Relaxed point defects in Ag2ZnSnS4 (Pc)

Each is one defect in a periodic cell, named by the atoms that it adds and removes. Nearby atoms may have rearranged, and its site needn't be the most stable one. Unless it was free, the lattice is the bulk crystal's, which may come from another functional.

Zn in place of one S atom (Ag12S23Sn6Zn7, charge -1, atomic moments summing to 0.7 μB), loosely relaxed in r2SCAN:
48
Lattice="-6.6129 6.8347 0.0039 -6.6075 0 -8.15 -6.6183 -6.8347 8.1578" pbc="T T T"
S -9.299 4.245 -6.311
Ag -13.434 4.782 -6.199
Zn -10.197 1.841 -6.148
Ag -9.906 -0.295 -4.257
Ag -9.917 5.746 -4.232
S -5.809 -1.163 -3.978
Sn -6.581 1.17 -3.957
Sn -13.285 1.278 -4.034
S -12.433 -0.992 -3.948
Zn -9.066 2.087 -3.927
S -8.606 4.043 -2.879
Zn -6.382 4.377 -2.252
Zn -13.151 -2.182 -2.065
S -9.072 -1.867 -2.121
Ag -9.939 -4.283 -1.972
Zn -6.709 -2.069 -2.019
S -5.48 2.269 -2.045
S -12.71 2.454 -1.986
Ag -10.279 2.74 -1.569
S -5.774 5.506 -0.286
Sn -3.403 -1.544 -0.103
Sn -16.579 -1.276 -0.071
S -12.348 -1.256 -0.092
S -5.893 -1.133 -0.084
Ag -6.755 1.275 -0.093
Sn -9.936 -1.097 0.001
S -15.861 1.062 0.066
Ag -13.328 -5.792 0.181
S -2.62 0.851 0.163
Ag -13.328 1.093 0.159
S -9.271 1.241 0.238
Ag -13.394 -2.453 1.93
S -9.169 -2.394 1.898
Zn -9.896 -4.654 2.003
Ag -6.635 -2.207 2.071
S -5.864 2.312 2.098
S -12.19 -4.704 2.156
S -2.72 -2.227 2.245
S -12.263 2.253 2.169
Zn -9.915 2.359 2.245
S -8.973 -5.588 3.953
S -12.429 -1.12 4.039
Ag -9.909 -1.135 3.981
Sn -13.175 1.176 4.122
S -9.092 1.278 4.118
S -5.901 -4.469 6.128
S -8.893 -2.152 6.103
Ag -9.571 -4.601 6.245

Zn in place of one Ag atom (Ag11S24Sn6Zn7, charge +1), relaxed in r2SCAN:
48
Lattice="-6.6129 6.8347 0.0039 -6.6075 0 -8.15 -6.6183 -6.8347 8.1578" pbc="T T T"
Ag -13.286 4.545 -6.156
Zn -9.957 2.218 -6.118
Ag -9.967 -1.077 -4.069
Sn -13.205 1.163 -4.094
Ag -9.99 5.725 -4.09
S -5.925 -1.114 -3.988
Sn -6.615 1.206 -4.024
S -9.089 1.366 -4.047
Zn -13.25 -2.235 -2.057
Ag -16.598 2.306 -2.088
S -12.334 2.359 -2.109
S -5.875 2.369 -2.054
Zn -6.633 4.587 -2.058
S -8.917 -2.194 -2.001
Zn -6.569 -2.216 -2.047
Zn -9.942 2.313 -2.041
S -9.046 4.525 -1.952
S -12.352 -1.272 -0.146
S -5.766 -1.284 -0.099
Sn -9.946 -1.224 -0.053
S -5.748 5.547 -0.14
Ag -13.285 -5.736 0.025
Sn -16.557 -1.191 -0.001
Sn -3.363 -1.206 0.032
Ag -13.308 1.117 0.002
Ag -6.723 1.116 0.001
S -9.282 1.176 -0.032
S -15.842 1.131 0.091
S -2.602 1.087 0.118
Zn -9.953 -4.622 2.026
S -15.828 -2.394 1.979
Ag -13.291 -2.293 1.992
S -9.246 -2.348 1.972
Ag -6.72 -2.333 2.028
Zn -9.944 2.231 2.014
S -9.211 4.459 2.005
S -12.309 -4.663 2.13
S -12.275 2.163 2.102
S -5.677 2.179 2.08
S -9.007 1.282 3.937
S -9.062 -5.566 3.971
Ag -10.038 -1.076 4.087
Sn -13.258 1.19 4.089
S -12.571 -1.132 4.181
S -5.893 -1.141 4.166
Ag -9.935 -4.504 6.112
S -5.913 -4.472 6.07
S -8.979 -2.148 6.165

Zn in place of one Sn atom (Ag12S24Sn5Zn7, charge -2), relaxed in r2SCAN:
48
Lattice="-6.6129 6.8347 0.0039 -6.6075 0 -8.15 -6.6183 -6.8347 8.1578" pbc="T T T"
Zn -9.913 2.17 -6.059
Ag -13.228 4.578 -6.074
S -8.968 1.296 -4.206
Ag -9.944 -1.003 -4.097
Sn -13.211 1.203 -4.069
Zn -6.644 1.186 -4.075
Ag -10.089 5.731 -4.055
S -5.961 -1.047 -3.98
Ag -9.959 2.317 -2.164
S -5.937 2.322 -2.169
Zn -6.574 -2.172 -2.135
Ag -16.591 2.319 -2.057
S -12.528 2.365 -2.066
Zn -13.231 -2.227 -2.034
S -8.959 -2.174 -1.969
Zn -6.575 4.49 -2.05
S -8.944 4.684 -1.969
S -12.342 -1.291 -0.102
S -5.728 -1.302 -0.127
Ag -6.666 1.152 -0.088
S -5.741 5.56 -0.141
Sn -16.566 -1.205 0.025
Sn -9.926 -1.198 -0.001
Sn -3.313 -1.183 -0.01
Ag -13.301 1.092 0.039
Ag -13.288 -5.699 0.122
S -15.833 1.11 0.105
S -9.235 1.122 0.072
S -2.619 1.133 0.085
Zn -10.054 -4.638 2.024
S -15.827 -2.377 1.994
Ag -13.282 -2.422 2.034
S -9.212 -2.394 1.979
Ag -6.682 -2.293 2.008
Zn -9.922 2.216 2.006
S -9.204 4.45 1.976
S -12.265 2.172 2.123
S -5.677 2.15 2.076
S -12.296 -4.713 2.182
S -9.049 -5.555 3.956
S -9.032 1.273 3.956
Ag -10.013 -1.107 4.076
Sn -13.267 1.178 4.095
S -12.544 -1.123 4.179
S -5.906 -1.127 4.187
Ag -10.073 -4.517 6.07
S -5.921 -4.479 6.08
S -8.966 -2.168 6.19

Sn in place of one S atom (Ag12S23Sn7Zn6, charge -2), loosely relaxed in r2SCAN:
48
Lattice="-6.6129 6.8347 0.0039 -6.6075 0 -8.15 -6.6183 -6.8347 8.1578" pbc="T T T"
Zn -10.127 2.394 -6.375
Ag -13.472 4.767 -6.147
Sn -13.294 1.248 -4.111
Sn -9.238 1.773 -4.085
S -5.752 -1.168 -3.971
Sn -6.564 1.133 -4.013
Ag -9.823 5.637 -4.02
Ag -10.104 -0.741 -3.587
S -8.91 3.815 -2.609
Zn -6.685 4.344 -2.245
Zn -13.222 -2.178 -2.062
S -5.59 2.306 -2.099
Ag -16.639 2.405 -2.064
S -12.742 2.391 -2.06
Zn -6.511 -2.095 -1.991
S -8.884 -2.163 -1.835
Ag -10.446 1.464 -1.724
S -5.881 5.52 -0.301
Sn -16.68 -1.1 -0.15
S -12.287 -1.335 -0.092
S -5.573 -1.26 -0.11
Sn -2.973 -1.331 -0.089
Ag -6.584 1.068 -0.107
S -15.792 1.161 0.018
Sn -9.862 -1.161 0.111
Ag -13.23 1.029 0.082
S -2.65 1.232 0.056
Ag -13.382 -5.75 0.172
S -9.141 1.155 0.355
S -15.921 -2.255 1.793
Ag -13.397 -2.469 1.946
Ag -6.619 -2.245 1.911
Zn -9.869 -4.648 1.971
S -9.14 -2.423 2.037
S -5.886 2.32 2.029
S -12.147 -4.699 2.122
S -12.241 2.205 2.115
Zn -9.895 2.478 2.223
S -2.747 -2.128 2.396
S -8.967 -5.657 3.879
Ag -10.029 -1.109 4.014
S -9.11 1.259 4.03
S -12.533 -1.164 4.088
S -6 -1.083 4.139
Sn -13.182 1.164 4.074
Ag -9.701 -4.527 5.982
S -5.945 -4.462 6.079
S -8.948 -2.085 6.104

Sn in place of one S atom (Ag12S23Sn7Zn6, charge -1, atomic moments summing to 0.7 μB), loosely relaxed in r2SCAN:
48
Lattice="-6.6129 6.8347 0.0039 -6.6075 0 -8.15 -6.6183 -6.8347 8.1578" pbc="T T T"
Zn -10.235 2.385 -6.358
Ag -13.472 4.81 -6.191
Sn -13.346 1.253 -4.126
Ag -9.858 5.687 -4.107
S -5.772 -1.171 -3.991
Sn -6.515 1.15 -3.988
Sn -9.21 1.839 -4.006
Ag -10.069 -0.775 -3.739
S -8.849 3.902 -2.677
Zn -6.597 4.356 -2.267
Zn -13.212 -2.193 -2.07
S -5.528 2.31 -2.083
S -12.782 2.398 -2.08
Zn -6.526 -2.083 -2.008
Ag -16.594 2.452 -2.036
S -8.908 -2.071 -1.912
Ag -10.538 1.499 -1.676
S -5.849 5.527 -0.321
Sn -16.654 -1.116 -0.166
Sn -3.068 -1.399 -0.097
S -12.292 -1.316 -0.113
S -5.628 -1.255 -0.104
Ag -6.6 1.09 -0.141
S -15.81 1.153 0.038
Ag -13.308 -5.737 0.145
Sn -9.873 -1.188 0.111
Ag -13.26 1.034 0.095
S -2.591 1.1 0.244
S -9.152 1.139 0.315
S -15.913 -2.298 1.779
Ag -13.385 -2.471 1.915
Zn -9.865 -4.674 2.021
S -9.13 -2.439 2.022
Ag -6.618 -2.235 1.957
S -5.935 2.334 2.018
S -12.15 -4.697 2.139
S -12.266 2.213 2.118
Zn -9.929 2.419 2.202
S -2.746 -2.186 2.338
S -8.978 -5.617 3.97
Ag -10.016 -1.137 4.008
S -9.149 1.25 4.036
S -12.518 -1.163 4.051
S -5.968 -1.046 4.148
Sn -13.184 1.159 4.085
S -5.914 -4.463 6.081
S -8.94 -2.119 6.092
Ag -9.614 -4.579 6.207

Sn in place of one Ag atom (Ag11S24Sn7Zn6, charge +3), relaxed in r2SCAN:
48
Lattice="-6.6129 6.8347 0.0039 -6.6075 0 -8.15 -6.6183 -6.8347 8.1578" pbc="T T T"
Zn -10.024 2.303 -6.231
Ag -13.269 4.598 -6.174
Sn -13.242 1.074 -4.184
Ag -9.97 5.779 -4.174
Ag -9.976 -1.114 -4.063
S -9.05 1.329 -4.105
S -5.897 -1.131 -3.988
Sn -6.475 1.207 -4.016
Zn -13.263 -2.269 -2.072
Ag -16.594 2.281 -2.102
S -12.4 2.334 -2.103
Zn -6.469 4.614 -2.081
S -8.909 -2.215 -2.029
Zn -6.589 -2.111 -2.032
Sn -9.928 2.297 -2.025
S -5.88 2.366 -2.013
S -9.035 4.599 -1.947
S -12.363 -1.265 -0.182
Sn -9.982 -1.354 -0.064
S -5.733 5.573 -0.141
Ag -13.268 -5.711 0.002
S -5.801 -1.321 -0.042
Sn -16.541 -1.168 -0.018
S -9.248 1.135 0.045
Ag -6.66 1.085 0.022
Sn -3.417 -1.151 0.119
Ag -13.344 1.069 0.075
S -2.584 1.1 0.115
S -15.838 1.152 0.088
Ag -13.287 -2.318 1.925
Zn -9.943 -4.626 2.027
S -15.815 -2.38 1.963
S -9.263 -2.341 1.997
S -9.176 4.482 2.019
S -12.303 -4.662 2.111
Ag -6.767 -2.386 2.073
S -12.291 2.151 2.113
S -5.716 2.221 2.081
Zn -10.003 2.325 2.145
S -9.028 1.232 3.94
S -9.074 -5.538 3.99
S -12.616 -1.144 4.122
Ag -10.103 -1.105 4.107
Sn -13.273 1.187 4.109
S -5.875 -1.18 4.153
Ag -9.923 -4.477 6.135
S -5.894 -4.477 6.067
S -8.98 -2.137 6.151

Sn in place of one Ag atom (Ag11S24Sn7Zn6, charge +1), loosely relaxed in r2SCAN:
48
Lattice="-6.6129 6.8347 0.0039 -6.6075 0 -8.15 -6.6183 -6.8347 8.1578" pbc="T T T"
Zn -9.936 2.212 -6.083
Ag -13.358 4.586 -6.067
S -9.038 1.273 -4.153
Ag -9.999 -1.095 -4.069
Sn -13.248 1.225 -4.103
Ag -10.018 5.721 -4.089
S -5.914 -1.129 -3.943
Sn -6.643 1.171 -3.892
Zn -13.233 -2.128 -2.127
Ag -16.495 2.323 -2.084
S -12.544 2.336 -2.076
Ag -10.014 2.314 -2.05
Zn -6.668 4.598 -2.076
Zn -6.626 -2.266 -2.033
S -8.959 -2.156 -1.982
S -5.889 2.395 -1.956
S -8.988 4.665 -1.986
S -12.35 -1.359 -0.136
S -5.757 -1.282 -0.129
Ag -13.379 1.007 -0.05
S -5.738 5.466 -0.096
Sn -13.109 -5.579 0.001
Sn -3.36 -1.26 0.003
Sn -16.521 -1.236 0.017
Sn -9.933 -1.201 -0.002
S -15.934 1.112 0.099
S -9.226 1.111 0.079
Ag -6.702 1.083 0.098
S -2.637 1.078 0.115
S -15.812 -2.395 2.006
S -9.207 -2.375 1.988
Ag -13.304 -2.275 2.012
Ag -6.68 -2.319 2.004
S -12.302 2.145 1.951
Zn -9.959 2.185 2.001
S -9.252 4.435 2.001
Zn -9.874 -4.605 2.067
S -5.654 2.246 2.102
S -12.208 -4.57 2.385
Sn -13.238 1.169 3.932
S -9.053 1.26 3.931
S -9.03 -5.596 3.976
Ag -9.988 -1.105 4.082
S -5.914 -1.077 4.109
S -12.512 -1.123 4.191
S -5.799 -4.336 5.763
Ag -9.967 -4.526 6.078
S -8.959 -2.185 6.18

Sn in place of one Ag atom (Ag11S24Sn7Zn6, charge +2, atomic moments summing to 0.7 μB), loosely relaxed in r2SCAN:
48
Lattice="-6.6129 6.8347 0.0039 -6.6075 0 -8.15 -6.6183 -6.8347 8.1578" pbc="T T T"
Zn -9.93 2.231 -6.076
Ag -13.313 4.525 -6.09
S -9.06 1.273 -4.16
Ag -10.013 -1.098 -4.073
Sn -13.238 1.207 -4.083
Ag -10.034 5.732 -4.086
S -5.925 -1.135 -3.965
Sn -6.676 1.147 -3.938
Zn -13.233 -2.117 -2.085
S -12.538 2.349 -2.072
Ag -16.506 2.352 -2.102
Zn -6.676 4.583 -2.08
Zn -6.628 -2.252 -2.03
S -8.962 -2.141 -1.984
Ag -10.018 2.311 -2.045
S -5.876 2.382 -2.024
S -8.986 4.661 -2.007
S -12.348 -1.33 -0.114
S -5.733 -1.256 -0.13
S -5.753 5.557 -0.103
Sn -13.177 -5.658 0.001
Sn -3.343 -1.311 0
Sn -16.478 -1.193 0.019
Sn -9.929 -1.188 -0.001
Ag -13.333 1.047 -0.013
S -15.897 1.144 0.077
S -9.226 1.124 0.084
Ag -6.707 1.102 0.065
S -2.562 1.074 0.106
Zn -9.869 -4.594 2.031
S -15.822 -2.378 2.007
S -9.217 -2.37 1.993
Ag -6.689 -2.309 1.978
Ag -13.305 -2.249 2.032
S -12.295 2.17 2.043
Zn -9.944 2.186 2.014
S -9.221 4.435 2.01
S -5.64 2.201 2.091
S -12.268 -4.626 2.221
S -9.044 1.27 3.945
S -9.063 -5.58 3.969
Sn -13.272 1.13 3.96
Ag -9.974 -1.088 4.076
S -5.926 -1.113 4.122
S -12.502 -1.143 4.2
S -5.857 -4.43 5.929
Ag -9.962 -4.52 6.09
S -8.965 -2.18 6.182

Sn in place of one Zn atom (Ag12S24Sn7Zn5, charge +2), relaxed in r2SCAN:
48
Lattice="-6.6129 6.8347 0.0039 -6.6075 0 -8.15 -6.6183 -6.8347 8.1578" pbc="T T T"
Zn -9.948 2.195 -6.126
Ag -13.319 4.503 -6.14
S -9.066 1.289 -4.173
Ag -9.994 -1.092 -4.088
Sn -13.234 1.198 -4.07
Ag -10.034 5.668 -4.064
S -5.927 -1.142 -3.993
Sn -6.685 1.135 -3.963
Ag -16.604 2.386 -2.165
Zn -13.213 -2.214 -2.068
S -12.52 2.354 -2.071
Ag -9.989 2.36 -2.065
S -5.892 2.372 -2.068
S -8.941 -2.164 -1.989
Zn -6.589 -2.242 -2.039
Zn -6.647 4.601 -2.029
S -8.967 4.691 -1.976
S -12.339 -1.324 -0.115
S -5.738 -1.271 -0.128
Sn -9.945 -1.12 -0.095
S -5.75 5.543 -0.108
Ag -13.33 -5.774 -0.017
Sn -16.586 -1.321 -0.003
Sn -3.332 -1.194 0.007
S -15.816 1.085 0.011
Ag -13.245 1.074 0.001
Ag -6.668 1.105 0.036
S -2.607 1.125 0.097
S -9.2 1.152 0.076
Sn -9.933 -4.604 2.019
S -15.823 -2.386 2.01
S -9.163 -2.296 1.991
Ag -6.583 -2.274 2.032
Ag -13.324 -2.212 2.022
Zn -9.923 2.236 2.003
S -9.222 4.466 1.992
S -12.366 -4.656 2.107
S -12.28 2.174 2.079
S -5.661 2.182 2.106
S -9.044 1.278 3.936
S -9.022 -5.607 4.029
Ag -10.016 -1.042 4.135
Sn -13.122 1.183 4.088
S -12.527 -1.15 4.193
S -5.91 -1.115 4.176
Ag -9.993 -4.499 6.145
S -5.908 -4.469 6.085
S -8.948 -2.169 6.163
